Relaxed structures: Pn-3m SiC2N4(100) on P43212 Y2Ge2O7(001)

1 cell of SiC2N4(100) on 1 of Y2Ge2O7(001), with [010] along [100]; the film is strained by +2.4% and +2.4% in the plane and −5.3% along its normal. The learned potential PET-MAD placed the film on the substrate, for up to three pairs of terminations. DFT then relaxed up to 6 Å on each side of the interface, with the rest of the substrate held and the rest of the film rigid, and the same atoms of each slab alone.

The interface (12 C, 12 Ge, 24 N, 42 O, 6 Si and 12 Y atoms), relaxed in r2SCAN+rVV10:
108
Lattice="6.7994 0 0 0 6.7994 0 0 0 50.4" pbc="T T F"
O 4.925 4.329 7.115
O 3.517 1.601 7.554
Y 4.157 6.213 7.819
Ge 3.965 3.221 8.087
O 2.838 4.617 8.604
O 4.879 2.674 9.564
O 4.721 6.166 9.896
O 0.413 4.547 10.581
O 0.568 0.327 10.671
Y 2.503 5.666 10.784
Ge 6.141 5.892 10.891
Ge 4.099 2.351 11.115
Y 0.832 2.493 11.16
O 2.88 3.585 11.271
O 2.958 1.055 11.559
O 5.568 2.26 12.045
O 5.393 5.604 12.477
O 2.385 5.554 13.068
O 1.097 2.971 13.394
Y 2.398 0.845 13.932
O 3.614 2.873 14.046
Ge 2.36 4.078 13.993
O 0.214 0.526 14.077
Ge 5.76 6.121 14.13
Y 5.798 2.554 14.191
O 4.497 0.428 14.729
O 5.827 4.652 15.058
O 2.056 4.743 15.609
O 2.148 0.973 16.16
O 6.371 2.303 16.489
Y 4.245 1.001 17.027
Ge 0.678 1.04 17.088
O 6.273 6.585 17.141
O 3.926 3.186 17.172
Ge 2.722 4.439 17.224
Y 5.954 4.401 17.285
O 3.828 5.702 17.823
O 1.252 4.372 18.153
O 1.344 1.344 18.704
O 4.372 1.252 19.255
O 5.702 3.828 19.584
Y 4.401 5.954 20.122
Ge 4.439 2.722 20.183
O 3.186 3.926 20.235
Ge 1.04 0.678 20.319
O 6.585 6.273 20.267
Y 1.001 4.245 20.38
O 2.287 6.362 20.94
O 0.998 2.137 21.266
O 4.832 2.172 21.821
O 4.608 5.841 22.269
O 0.382 4.453 22.699
Ge 6.072 5.739 23.184
O 0.475 0.185 23.283
Y 2.558 5.899 23.253
Ge 4.05 2.449 23.383
O 2.86 3.719 23.392
Y 0.876 2.34 23.521
O 2.937 1.169 23.815
O 5.432 2.568 24.455
O 5.211 5.562 24.724
N 1.182 3.264 25.834
C 1.703 4.33 25.982
N 2.252 5.454 26.026
O 6.789 0.694 26.212
Ge 5.733 6.152 26.3
Y 5.82 2.612 26.589
O 4.256 0.242 26.973
O 5.92 4.726 27.235
Si 2.923 6.237 27.395
N 1.97 0.532 28.287
C 0.943 1.047 28.596
N 3.184 5.003 28.578
C 3.851 4.03 28.77
N 6.713 1.642 28.879
N 4.456 2.977 28.934
Si 5.618 2.306 29.981
N 4.814 1.118 30.881
N 6.457 3.495 30.851
C 3.939 0.595 31.534
C 0.539 3.995 31.514
N 3.056 0.068 32.172
N 1.413 4.503 32.18
Si 2.233 5.689 33.095
N 3.42 4.862 34.003
N 1.039 6.509 34.002
C 0.527 0.589 34.66
C 3.935 3.991 34.666
N 0.009 1.46 35.321
N 4.434 3.109 35.328
Si 5.632 2.295 36.238
N 6.457 3.495 37.137
N 4.814 1.118 37.167
C 3.939 0.595 37.82
C 0.539 3.995 37.8
N 3.056 0.068 38.458
N 1.413 4.503 38.467
Si 2.237 5.685 39.33
N 3.392 4.927 40.308
N 1.12 6.481 40.314
C 0.16 0.275 40.689
C 3.812 3.949 40.851
N 5.99 0.936 40.996
N 4.302 2.996 41.415
Si 4.628 1.416 41.763
N 3.697 0.468 42.684
C 2.486 0.837 43.025
N 1.381 1.111 43.305

The strained slab of Pn-3m SiC2N4(100) alone (12 C, 24 N and 6 Si atoms), relaxed in r2SCAN+rVV10:
42
Lattice="6.7994 0 0 0 6.7994 0 0 0 30.24" pbc="T T F"
N 4.57 5.661 7.015
N 6.755 4.519 7.148
C 5.63 5.164 7.068
Si 1.296 4.921 7.935
N 2.413 3.751 8.215
C 3.514 3.441 8.623
N 1.506 6.364 8.764
C 0.747 0.511 8.93
N 4.574 3.053 9.014
N 0.082 1.488 9.115
Si 5.69 2.29 10.008
N 4.859 1.123 10.913
N 6.502 3.501 10.884
C 0.584 4.001 11.547
C 3.984 0.6 11.566
N 3.101 0.074 12.204
N 1.458 4.509 12.213
Si 2.278 5.695 13.127
N 3.465 4.868 14.035
N 1.084 6.514 14.034
C 0.572 0.595 14.692
C 3.98 3.997 14.698
N 0.054 1.465 15.353
N 4.479 3.115 15.36
Si 5.677 2.301 16.27
N 4.859 1.123 17.199
N 6.502 3.501 17.17
C 0.584 4.001 17.833
C 3.984 0.6 17.853
N 3.101 0.074 18.49
N 1.458 4.509 18.499
Si 2.282 5.691 19.362
N 3.437 4.932 20.34
N 1.165 6.486 20.347
C 0.204 0.281 20.721
C 3.857 3.954 20.883
N 6.035 0.942 21.029
N 4.347 3.002 21.447
Si 4.673 1.422 21.796
N 3.742 0.473 22.716
C 2.531 0.842 23.058
N 1.426 1.117 23.337
